Relaxed surfaces of ZrPt3 (P63/mmc)

Miller indices refer to the conventional cell with roughly a = 5.7 Å, c = 9.3 Å. A slab's termination, or an adsorbate's site, needn't be the most stable one. Unless it was free, the lattice is the bulk crystal's, which may come from another functional.

A (0001) slab (12 Pt and 4 Zr atoms), relaxed in RPBE with the first 8 atoms held:
16
Lattice="5.7564 0 0 -2.8782 4.9852 0 0 0 22.0514" pbc="T T F"
Pt -1.389 2.521 6.28
Pt 1.389 2.521 6.28
Pt 0 4.928 6.28
Zr 0 0 6.388
Pt 1.467 0.847 8.6
Pt 4.289 0.847 8.6
Zr 0 3.323 8.6
Pt 2.878 3.291 8.6
Zr 0 0 10.978
Pt 2.878 0.004 10.975
Pt 1.443 2.491 10.975
Pt 4.314 2.491 10.975
Pt 0 1.62 13.287
Zr 2.878 1.662 13.256
Pt -1.475 4.175 13.287
Pt 1.475 4.175 13.287

A (0001) slab (12 Pt and 4 Zr atoms), relaxed in RPBE with the first 8 atoms held:
16
Lattice="5.7564 0 0 -2.8782 4.9852 0 0 0 22.0514" pbc="T T F"
Pt 0 1.62 6.287
Zr 2.878 1.662 6.316
Pt -1.476 4.175 6.287
Pt 1.476 4.175 6.287
Zr 0 0 8.6
Pt 2.878 0 8.6
Pt -1.439 2.493 8.6
Pt 1.439 2.493 8.6
Pt 1.461 0.844 10.944
Pt 4.295 0.844 10.944
Pt 2.878 3.298 10.944
Zr 0 3.323 11.097
Zr 0 0 13.158
Pt -1.403 2.513 13.328
Pt 1.403 2.513 13.328
Pt 0 4.944 13.328

A (0001) slab with O added as an adsorbate (1 O, 12 Pt and 4 Zr atoms), relaxed in RPBE with the first 8 atoms held:
17
Lattice="5.7564 0 0 -2.8782 4.9852 0 0 0 22.0514" pbc="T T F"
Pt -1.389 2.521 6.28
Pt 1.389 2.521 6.28
Pt 0 4.928 6.28
Zr 0 0 6.388
Pt 1.467 0.847 8.6
Pt 4.289 0.847 8.6
Zr 0 3.323 8.6
Pt 2.878 3.291 8.6
Zr 2.847 4.967 10.933
Pt 2.856 0.011 10.95
Pt 1.437 2.467 10.95
Pt 4.314 2.491 11.015
Pt 1.422 4.144 13.198
Pt -0.105 1.639 13.264
Pt -1.511 4.075 13.264
Zr 2.807 1.621 13.41
O 1.427 0.823 14.61

A (0001) slab with O added as an adsorbate (1 O, 12 Pt and 4 Zr atoms), relaxed in RPBE with the first 8 atoms held:
17
Lattice="5.7564 0 0 -2.8782 4.9852 0 0 0 22.0514" pbc="T T F"
Pt 0 1.62 6.287
Zr 2.878 1.662 6.316
Pt -1.476 4.175 6.287
Pt 1.476 4.175 6.287
Zr 0 0 8.6
Pt 2.878 0 8.6
Pt -1.439 2.493 8.6
Pt 1.439 2.493 8.6
Pt 1.427 0.828 10.922
Pt 2.874 3.335 10.922
Pt 4.219 0.888 10.987
Zr 0.008 3.319 11.035
Pt 1.457 2.482 13.226
Pt -1.371 2.418 13.294
Zr -2.819 4.951 13.307
Pt 0.099 4.964 13.294
O -1.474 4.174 14.591

A (0001) slab with O added as an adsorbate (1 O, 12 Pt and 4 Zr atoms), relaxed in RPBE with the first 8 atoms held:
17
Lattice="5.7564 0 0 -2.8782 4.9852 0 0 0 22.0514" pbc="T T F"
Pt -1.389 2.521 6.28
Pt 1.389 2.521 6.28
Pt 0 4.928 6.28
Zr 0 0 6.388
Pt 1.467 0.847 8.6
Pt 4.289 0.847 8.6
Zr 0 3.323 8.6
Pt 2.878 3.291 8.6
Zr 0 0.001 10.947
Pt 2.878 0.011 10.949
Pt 1.449 2.487 10.95
Pt 4.307 2.487 10.95
Pt -0.001 1.639 13.204
Pt -1.459 4.167 13.204
Pt 1.458 4.167 13.204
Zr 2.877 1.664 13.807
O 2.872 1.673 15.565

A (0001) slab with CO added as an adsorbate (1 C, 1 O, 12 Pt and 4 Zr atoms), relaxed in RPBE with the first 8 atoms held:
18
Lattice="5.7564 0 0 -2.8782 4.9852 0 0 0 22.0514" pbc="T T F"
Pt -1.389 2.521 6.28
Pt 1.389 2.521 6.28
Pt 0 4.928 6.28
Zr 0 0 6.388
Pt 1.467 0.847 8.6
Pt 4.289 0.847 8.6
Zr 0 3.323 8.6
Pt 2.878 3.291 8.6
Zr 2.878 4.952 10.927
Pt 2.878 0.005 10.965
Pt 1.426 2.455 11.029
Pt 4.33 2.455 11.029
Zr 2.878 1.72 13.246
Pt -1.476 4.267 13.259
Pt 1.476 4.267 13.259
Pt 0 1.841 13.487
C -0.003 1.74 15.354
O -0.003 1.636 16.509

A (0001) slab with CO added as an adsorbate (1 C, 1 O, 12 Pt and 4 Zr atoms), relaxed in RPBE with the first 8 atoms held:
18
Lattice="5.7564 0 0 -2.8782 4.9852 0 0 0 22.0514" pbc="T T F"
Pt -1.389 2.521 6.28
Pt 1.389 2.521 6.28
Pt 0 4.928 6.28
Zr 0 0 6.388
Pt 1.467 0.847 8.6
Pt 4.289 0.847 8.6
Zr 0 3.323 8.6
Pt 2.878 3.291 8.6
Zr 2.845 4.966 10.934
Pt 2.849 0.005 10.983
Pt 1.429 2.465 10.983
Pt 4.302 2.484 11.024
Zr 2.908 1.679 13.258
Pt 1.429 4.148 13.265
Pt -0.006 1.651 13.381
Pt -1.451 4.154 13.381
C 0.715 0.412 14.854
O 0.724 0.418 16.041

A (0001) slab with CO added as an adsorbate (1 C, 1 O, 12 Pt and 4 Zr atoms), relaxed in RPBE with the first 8 atoms held:
18
Lattice="5.7564 0 0 -2.8782 4.9852 0 0 0 22.0514" pbc="T T F"
Pt 0 1.62 6.287
Zr 2.878 1.662 6.316
Pt -1.476 4.175 6.287
Pt 1.476 4.175 6.287
Zr 0 0 8.6
Pt 2.878 0 8.6
Pt -1.439 2.493 8.6
Pt 1.439 2.493 8.6
Pt 2.878 3.329 10.933
Pt 1.482 0.856 10.988
Pt 4.273 0.856 10.988
Zr 0 3.34 11.025
Zr -0.001 0.068 13.151
Pt -1.407 2.633 13.279
Pt 1.406 2.633 13.279
Pt 2.878 0.198 13.502
C 2.879 0.159 15.376
O 2.879 0.095 16.533
